Relaxed structures: Im-3m V(110) on P63/mmc Ti2AlC(0001)

6 cells of V(110) on 5 of Ti2AlC(0001), with [1-1-1] along [1-100]; the film is strained by +4.6% and +2.5% in the plane and −5.5% along its normal. The learned potential PET-MAD placed the film on the substrate, for up to three pairs of terminations. DFT then relaxed up to 6 Å on each side of the interface, with the rest of the substrate held and the rest of the film rigid, and the same atoms of each slab alone.

The interface (Al10C10Ti20V36), relaxed in r2SCAN+rVV10:
76
Lattice="0 5.2862 0 -7.63 -2.6431 0 0 0 38.4" pbc="T T F"
Al -7.624 -0.883 7.421
Al -4.572 -0.883 7.421
Al -6.098 1.76 7.421
Al -3.046 1.76 7.421
Al -1.52 4.403 7.421
Ti -6.103 -1.762 9.654
Ti -7.629 0.881 9.654
Ti -4.577 0.881 9.654
Ti -1.525 0.881 9.654
Ti -3.051 3.524 9.654
C -6.103 -0.001 10.817
C -3.051 -0.001 10.817
C -7.629 2.642 10.817
C -4.577 2.642 10.817
C -1.525 2.642 10.817
Ti -7.629 -0.881 11.964
Ti -4.577 -0.881 11.964
Ti -6.103 1.762 11.964
Ti -3.051 1.762 11.964
Ti -1.525 4.405 11.964
Al -6.104 -1.762 14.212
Al -4.578 0.881 14.212
Al -1.526 0.881 14.212
Al -3.052 3.524 14.212
Al 0 3.524 14.212
Ti -4.582 -0.89 16.493
Ti -6.106 1.756 16.495
Ti -3.056 1.759 16.49
Ti -0.006 1.758 16.49
Ti -1.525 4.407 16.493
C -6.1 -0.022 17.619
C -3.061 0.006 17.626
C -4.579 2.64 17.63
C -1.519 2.649 17.626
C -0.015 5.279 17.625
Ti -6.141 -1.797 18.802
Ti -7.594 0.868 18.817
Ti -4.59 0.871 18.804
Ti -1.546 0.903 18.81
Ti -3.036 3.53 18.786
V -5.873 1.624 21.144
V -0.757 4.955 21.141
V -5.797 -0.989 21.219
V -3.249 0.531 21.179
V -0.767 2.315 21.193
V -3.359 3.14 21.248
V -4.577 -0.267 23.123
V -7.136 0.605 23.146
V -1.999 1.471 23.13
V -4.557 2.375 23.127
V -7.104 -2.045 23.158
V -2.023 4.124 23.155
V -5.839 -1.147 25.137
V -3.292 0.588 25.124
V -5.841 1.494 25.126
V -0.757 2.353 25.133
V -3.295 3.236 25.131
V -0.75 4.998 25.142
V -7.115 -2.043 27.089
V -4.572 -0.281 27.089
V -7.115 0.6 27.089
V -2.028 1.481 27.089
V -4.572 2.362 27.089
V -2.028 4.124 27.089
V -5.847 -1.169 29.131
V -3.303 0.593 29.131
V -5.847 1.474 29.131
V -0.76 2.355 29.131
V -3.303 3.236 29.131
V -0.76 4.998 29.131
V -7.12 -2.056 30.98
V -4.577 -0.294 30.98
V -7.12 0.587 30.98
V -2.034 1.468 30.98
V -4.577 2.349 30.98
V -2.034 4.112 30.98

The strained slab of Im-3m V(110) alone (V36), relaxed in r2SCAN+rVV10:
36
Lattice="0 5.2862 0 -7.63 -2.6431 0 0 0 23.04" pbc="T T F"
V -5.852 -1.181 6.721
V -3.309 0.581 6.721
V -5.852 1.462 6.721
V -0.765 2.343 6.721
V -3.309 3.225 6.721
V -0.765 4.987 6.721
V -7.122 -2.06 8.57
V -4.579 -0.298 8.57
V -7.122 0.583 8.57
V -2.036 1.464 8.57
V -4.579 2.345 8.57
V -2.036 4.107 8.57
V -5.85 -1.178 10.568
V -3.307 0.584 10.568
V -5.85 1.465 10.568
V -0.763 2.346 10.568
V -3.307 3.227 10.568
V -0.763 4.989 10.568
V -7.124 -2.06 12.506
V -4.581 -0.298 12.506
V -7.124 0.583 12.506
V -2.037 1.464 12.506
V -4.581 2.345 12.506
V -2.037 4.107 12.506
V -5.856 -1.186 14.548
V -3.312 0.576 14.548
V -5.856 1.457 14.548
V -0.769 2.338 14.548
V -3.312 3.219 14.548
V -0.769 4.981 14.548
V -7.129 -2.073 16.397
V -4.586 -0.311 16.397
V -7.129 0.57 16.397
V -2.043 1.451 16.397
V -4.586 2.332 16.397
V -2.043 4.094 16.397

The interface (Al10C10Ti20V36), relaxed in r2SCAN+rVV10:
76
Lattice="0 5.2862 0 -7.63 -2.6431 0 0 0 38.4" pbc="T T F"
Ti -7.629 -0.884 7.556
Ti -4.577 -0.883 7.556
Ti -6.103 1.76 7.556
Ti -3.051 1.76 7.556
Ti -1.525 4.403 7.556
C -6.102 -0.003 8.706
C -3.05 -0.003 8.706
C -7.628 2.64 8.706
C -4.576 2.64 8.706
C -1.524 2.64 8.706
Ti -6.101 -1.765 9.855
Ti -7.627 0.878 9.855
Ti -4.575 0.878 9.855
Ti -1.523 0.878 9.855
Ti -3.049 3.522 9.855
Al -4.578 -0.881 12.113
Al -6.104 1.762 12.113
Al -3.052 1.762 12.113
Al 0 1.762 12.113
Al -1.526 4.405 12.113
Ti -6.123 -1.773 14.372
Ti -4.569 0.86 14.37
Ti -1.52 0.863 14.405
Ti -3.033 3.53 14.389
Ti -0.007 3.545 14.402
C -6.106 0.007 15.508
C -4.568 2.631 15.476
C -1.528 2.659 15.542
C -3.043 -0.03 15.551
C -0.009 5.276 15.575
Ti -4.624 -0.921 16.64
Ti -3.059 1.739 16.638
Ti -0.001 1.789 16.648
Ti -6.045 1.781 16.676
Ti -1.528 4.398 16.807
Al -6.539 -1.847 18.943
Al -4.11 0.343 18.956
Al -7.03 0.809 18.991
Al -1.534 1.605 18.966
Al -3.954 2.951 18.952
V -5.439 1.832 21.011
V -5.311 -0.793 21.068
V -0.349 -0.049 21.079
V -2.695 3.771 21.088
V -2.876 1.124 21.187
V -0.291 2.566 21.215
V -4.106 2.745 23.047
V -1.566 4.491 23.047
V -6.631 -1.69 23.052
V -4.12 0.086 23.051
V -6.622 0.972 23.054
V -1.564 1.853 23.105
V -5.365 -0.796 25.04
V -0.283 0.077 25.049
V -2.846 0.985 25.049
V -5.379 1.856 25.041
V -0.266 2.717 25.05
V -2.831 3.625 25.046
V -6.645 -1.675 26.994
V -4.102 0.087 26.994
V -6.645 0.968 26.994
V -1.559 1.849 26.994
V -4.102 2.73 26.994
V -1.559 4.492 26.994
V -5.377 -0.801 29.036
V -0.29 0.08 29.036
V -2.834 0.961 29.036
V -5.377 1.842 29.036
V -0.29 2.723 29.036
V -2.834 3.604 29.036
V -6.651 -1.688 30.885
V -4.107 0.074 30.885
V -6.651 0.955 30.885
V -1.564 1.836 30.885
V -4.107 2.717 30.885
V -1.564 4.479 30.885
